Relaxed structures: Ti3Mn8Al

In Ti3Mn8Al, every Mn atom was replaced by Fe, Co or Re. Each began in the structure of Ti3Mn8Al, and the atoms and the lattice relaxed within its symmetry.

Ti3Mn8Al (P3m1), relaxed in PBEsol (VASP):
{"group": "P3m1", "cell": {"a": 4.657, "c": 7.683}, "sites": [["Al", "1b", "1/3", "2/3", 0.8761], ["Mn", "1c", "2/3", "1/3", 0.4342], ["Mn", "1c", "2/3", "1/3", 0.9396], ["Mn", "3d", 0.0139, 0.507, 0.1889], ["Mn", "3d", 0.3223, 0.1611, 0.6902], ["Ti", "1a", 0, 0, 0.0006], ["Ti", "1a", 0, 0, 0.3763], ["Ti", "1b", "1/3", "2/3", 0.5098]]}

Ti3Fe8Al (P3m1), spin-polarized, relaxed in PBEsol (VASP):
{"group": "P3m1", "cell": {"a": 4.634, "c": 7.609}, "sites": [["Al", "1b", "1/3", "2/3", 0.8784], ["Fe", "1c", "2/3", "1/3", 0.4337], ["Fe", "1c", "2/3", "1/3", 0.9395], ["Fe", "3d", 0.0103, 0.5051, 0.1892], ["Fe", "3d", 0.3263, 0.1631, 0.6896], ["Ti", "1a", 0, 0, 0.373], ["Ti", "1a", 0, 0, 0.999], ["Ti", "1b", "1/3", "2/3", 0.5139]]}

Ti3Co8Al (P3m1), spin-polarized, relaxed in PBEsol (VASP):
{"group": "P3m1", "cell": {"a": 4.62, "c": 7.553}, "sites": [["Al", "1b", "1/3", "2/3", 0.8807], ["Co", "1c", "2/3", "1/3", 0.4358], ["Co", "1c", "2/3", "1/3", 0.9379], ["Co", "3d", 0.0065, 0.5032, 0.189], ["Co", "3d", 0.3282, 0.1641, 0.6885], ["Ti", "1a", 0, 0, 0.3696], ["Ti", "1a", 0, 0, 0.9993], ["Ti", "1b", "1/3", "2/3", 0.5182]]}

Ti3Re8Al (P3m1), relaxed in PBEsol (VASP):
{"group": "P3m1", "cell": {"a": 5.131, "c": 8.328}, "sites": [["Al", "1b", "1/3", "2/3", 0.8759], ["Re", "1c", "2/3", "1/3", 0.4357], ["Re", "1c", "2/3", "1/3", 0.9393], ["Re", "3d", 0.0128, 0.5064, 0.1898], ["Re", "3d", 0.3212, 0.1606, 0.6885], ["Ti", "1a", 0, 0, 0.3756], ["Ti", "1a", 0, 0, 0.9999], ["Ti", "1b", "1/3", "2/3", 0.5127]]}

Ti3Re8Al (P3m1), held on the lattice of Ti3Mn8Al, relaxed in r2SCAN (VASP):
{"group": "P3m1", "cell": {"a": 4.682, "c": 7.718}, "sites": [["Al", "1b", "1/3", "2/3", 0.8757], ["Re", "1c", "2/3", "1/3", 0.4375], ["Re", "1c", "2/3", "1/3", 0.939], ["Re", "3d", 0.0126, 0.5063, 0.1888], ["Re", "3d", 0.3216, 0.1608, 0.6897], ["Ti", "1a", 0, 0, 0.3775], ["Ti", "1a", 0, 0, 0.9995], ["Ti", "1b", "1/3", "2/3", 0.5092]]}

Ti3Re8Al (P3m1), held on the lattice of Ti3Mn8Al, relaxed in PBEsol (VASP):
{"group": "P3m1", "cell": {"a": 4.657, "c": 7.682}, "sites": [["Al", "1b", "1/3", "2/3", 0.8759], ["Re", "1c", "2/3", "1/3", 0.4377], ["Re", "1c", "2/3", "1/3", 0.9391], ["Re", "3d", 0.012, 0.506, 0.189], ["Re", "3d", 0.3221, 0.1611, 0.6895], ["Ti", "1a", 0, 0, 0.3774], ["Ti", "1a", 0, 0, 0.9993], ["Ti", "1b", "1/3", "2/3", 0.5091]]}
